Relaxed point defects in Pt2TaCrO8 (Immm)

Each is one defect in a periodic cell, named by the atoms that it adds and removes. Nearby atoms may have rearranged, and its site needn't be the most stable one. Unless it was free, the lattice is the bulk crystal's, which may come from another functional.

One O vacancy (Cr8O63Pt16Ta8), relaxed in r2SCAN+U:
95
Lattice="-6.2003 6.4822 -6.5179 -6.2003 -6.4822 -6.5179 -6.2003 -6.4822 6.5179" pbc="T T T"
O -12.348 0.001 -11.779
Pt -10.856 -3.236 -9.779
O -10.843 -1.238 -9.78
O -10.843 1.238 -9.779
Cr -9.3 0 -9.633
O -12.399 -3.248 -8.51
O -9.3 -3.241 -8.512
O -12.393 0 -7.79
O -9.3 -0.006 -7.756
Pt -10.85 -6.483 -6.5
Pt -7.751 -6.483 -6.5
O -14.002 -4.487 -6.532
O -10.829 -4.49 -6.51
O -7.772 -4.49 -6.51
Cr -12.406 -3.247 -6.521
Ta -9.3 -3.247 -6.516
O -13.964 -1.99 -6.522
O -10.832 -1.996 -6.514
O -7.768 -1.996 -6.514
Pt -10.855 -0.001 -6.507
Pt -7.746 -0.001 -6.507
O -7.77 1.995 -6.516
O -7.771 4.489 -6.509
O -12.453 -6.482 -5.262
O -6.196 0.001 -5.253
O -9.3 -6.482 -5.228
O -9.3 -0.001 -5.249
O -15.501 -3.259 -4.525
O -12.407 -3.261 -4.532
O -6.194 -3.261 -4.531
O -9.3 -3.24 -4.523
O -6.194 3.258 -4.532
Pt -13.945 -9.718 -3.261
O -13.958 -7.721 -3.261
O -10.882 -7.732 -3.262
O -7.719 -7.732 -3.262
Ta -12.393 -6.482 -3.291
Cr -9.3 -6.482 -3.255
Ta -6.207 -6.482 -3.291
O -13.959 -5.244 -3.261
O -10.881 -5.233 -3.262
O -7.719 -5.233 -3.262
Pt -13.945 -3.246 -3.261
Pt -10.863 -3.239 -3.264
Pt -7.738 -3.239 -3.264
Pt -4.655 -3.246 -3.261
O -4.669 -1.252 -3.272
O -10.876 -1.246 -3.269
O -7.725 -1.246 -3.269
Cr -9.3 0 -3.294
O -10.875 1.246 -3.268
O -7.726 1.246 -3.269
O -4.668 1.252 -3.271
Pt -7.738 3.239 -3.264
Ta -6.193 0 -3.232
O -12.402 -9.73 -1.993
O -9.3 -9.72 -2.007
O -12.402 -3.233 -1.993
O -9.3 -3.242 -2.007
O -6.198 -3.233 -1.993
O -3.1 -3.24 -1.994
O -12.408 -6.482 -1.272
O -9.3 -6.484 -1.274
O -9.301 -0.002 -1.323
O -6.158 0 -1.263
O -3.1 -0.002 -1.248
O -10.799 -10.969 -0.014
Cr -12.395 -9.73 -0.003
Ta -9.3 -9.711 -0.009
O -10.837 -8.472 -0.005
Pt -10.845 -6.482 -0.005
Pt -7.756 -6.482 -0.005
O -10.836 -4.493 -0.005
O -7.765 -4.493 -0.005
O -4.63 -4.487 0.002
Ta -9.3 -3.252 -0.009
Cr -12.395 -3.236 -0.003
Cr -6.206 -3.237 -0.003
Ta -3.1 -3.234 0.002
O -10.801 -1.997 -0.014
O -7.8 -1.997 -0.014
O -4.63 -1.993 0.009
Pt -10.732 0 -0.018
Pt -7.87 0 -0.018
O -9.3 -6.483 1.265
O -6.205 -6.481 1.265
O -9.3 -3.222 1.992
O -6.207 -3.224 1.986
O -3.1 -3.242 1.995
O -7.731 -7.735 3.246
O -7.732 -5.23 3.248
Cr -9.3 -6.482 3.257
Ta -6.207 -6.482 3.285
Pt -4.663 -3.243 3.254
O -6.242 -6.483 5.255
